Relaxed structures: Ru2Si on InAlAs2(110)

The contact is strained to fit the semiconductor's face, in one or more orientations, and the learned potential PET-MAD chose the terminations. DFT then relaxed each cell, with the semiconductor's middle held.

A periodic cell with two interfaces (Al21As39In19Ru55Si28), relaxed in r2SCAN:
162
Lattice="4.1556 5.9013 0 -8.3112 5.9013 0 -0.0734 -0.7285 41.6032" pbc="T T T"
Al 0 0 1.039
Al -4.156 5.901 1.039
Al 0 5.901 1.039
As -6.233 7.249 1.039
As -2.078 7.249 1.039
As 2.078 7.249 1.039
In -2.078 2.951 3.117
In 2.078 2.951 3.117
As -4.156 4.554 3.117
As 0 4.554 3.117
In -2.078 8.852 3.117
As -4.156 10.455 3.117
Al 0 0 5.194
Al -4.156 5.901 5.194
Al 0 5.901 5.194
As -6.233 7.249 5.194
As -2.078 7.249 5.194
As 2.078 7.249 5.194
In -2.082 2.936 7.28
In 2.093 2.944 7.271
As 0.006 4.529 7.255
As -4.155 4.552 7.282
In -2.082 8.86 7.259
As -4.152 10.468 7.288
Al -0.008 5.884 9.307
As -2.077 7.208 9.298
Al 0.018 0.005 9.374
As -2.08 1.323 9.364
Al -4.17 5.889 9.366
As -6.231 7.265 9.372
In -2.114 2.98 11.389
In 2.087 3.016 11.414
As -0.036 4.597 11.407
In -1.981 8.766 11.367
As -4.073 10.408 11.411
As -4.17 4.584 11.458
Al -0.383 5.783 13.543
As -2.732 7.65 13.64
As -2.148 1.612 13.686
As -6.764 7.633 13.672
Al -3.567 11.035 13.733
Al -4.136 5.571 13.761
Ru -0.328 1.187 15.171
Ru -2.011 5.808 15.364
Ru -6.083 6.11 15.393
Ru 1.094 6.135 15.525
Ru -3.071 9.334 15.556
Ru -2.282 2.949 15.677
Ru 1.861 2.992 15.675
Si -0.243 4.116 15.749
Si 3.312 4.867 15.818
Si -0.757 7.798 15.816
Ru -4.41 4.187 15.874
Si -4.112 7.236 15.936
Si -1.795 1.026 17.678
Ru -0.232 2.756 17.684
Si -2.613 4.489 17.718
Ru -7.802 5.482 17.68
Si -6.537 7.487 17.655
Ru -2.285 7.475 17.69
Si -1.857 9.811 17.717
Ru 1.936 4.652 17.81
Ru -0.503 5.584 17.759
Ru 0.376 8.209 17.839
Ru -4.573 8.719 17.792
Ru -4.596 5.931 17.885
Si -0.127 4.272 19.739
Ru 1.793 2.837 19.837
Ru -2.168 3.077 19.835
Si 3.305 4.791 19.797
Ru -2.459 5.776 19.795
Ru 1.156 6.366 19.834
Si -0.903 7.623 19.82
Ru -3.024 9.363 19.819
Ru -0.378 1.199 19.893
Ru -4.576 4.101 19.852
Ru -6.329 6.061 19.947
Si -4.301 7.338 19.873
Si -1.761 1.07 21.887
Ru -3.792 2.302 21.856
Ru -0.19 2.992 21.885
Si -5.927 4.003 21.869
Si -2.553 4.412 21.857
Ru 1.915 4.621 21.902
Ru -7.954 5.259 21.911
Ru -0.48 5.621 21.872
Ru -4.386 5.955 21.912
Ru -2.261 7.562 21.872
Si -6.684 7.352 21.958
Ru -4.644 8.602 21.976
Ru -4.557 4.131 23.814
Ru -0.42 1.17 23.859
Ru -2.156 3.065 23.863
Si -0.915 7.688 23.897
Ru 1.742 2.81 24.032
Si -0.129 4.282 24.049
Si 3.228 4.72 23.952
Ru -2.362 5.745 23.968
Ru -6.32 6.021 23.996
Ru 1.124 6.398 23.996
Ru -3.024 9.354 23.981
Si -4.257 7.228 24.073
Ru -3.815 2.548 25.881
Ru -2.224 7.561 25.948
Ru 1.872 4.551 26.022
Ru -8.061 5.429 25.958
Ru -0.396 2.713 26.12
Si -6.111 4.028 26.099
Si -2.357 4.413 26.079
Ru -4.352 5.669 26.062
Ru -0.416 5.663 26.093
Si -6.615 7.361 26.109
Ru -4.577 8.598 26.125
Si -2.039 0.963 26.316
Si -0.594 7.562 27.905
Si -4.417 7.071 27.984
Si -4.78 10.392 28.01
Si -0.413 4.053 28.066
Ru -6.362 5.761 28.136
Ru 1.751 2.827 28.162
Ru -2.252 5.861 28.24
Ru -0.431 0.967 28.33
Ru -2.449 2.838 28.319
Al -4.442 4.256 28.264
Ru 1.1 5.847 28.402
Ru -2.757 8.762 28.379
As -6.999 7.145 30.036
As -2.012 1.292 30.101
Al -2.436 4.403 30.337
As -2.775 7.258 30.282
Al -6.583 4.383 30.373
In 1.674 4.243 30.578
As -4.468 4.442 31.911
In -4.989 7.336 31.975
As -4.348 10.006 32.034
As -0.565 4.167 32.099
In -0.811 7.552 32.05
In -2.032 2.016 32.602
Al -4.303 5.22 34.331
As -6.334 6.621 34.263
As -2.243 6.659 34.27
Al -4.182 11.029 34.284
Al -0.293 5.181 34.364
As 1.961 6.287 34.55
In -2.151 2.222 36.409
As -4.229 3.825 36.409
As -0.073 3.825 36.409
In -6.307 8.123 36.409
In -2.151 8.123 36.409
As -4.229 9.726 36.409
Al -4.229 5.173 38.486
Al -0.073 5.173 38.486
As -6.307 6.52 38.486
As -2.151 6.52 38.486
As 2.004 6.52 38.486
Al -4.229 11.074 38.486
In -2.151 2.222 40.564
As -4.229 3.825 40.564
As -0.073 3.825 40.564
In -6.307 8.123 40.564
In -2.151 8.123 40.564
As -4.229 9.726 40.564
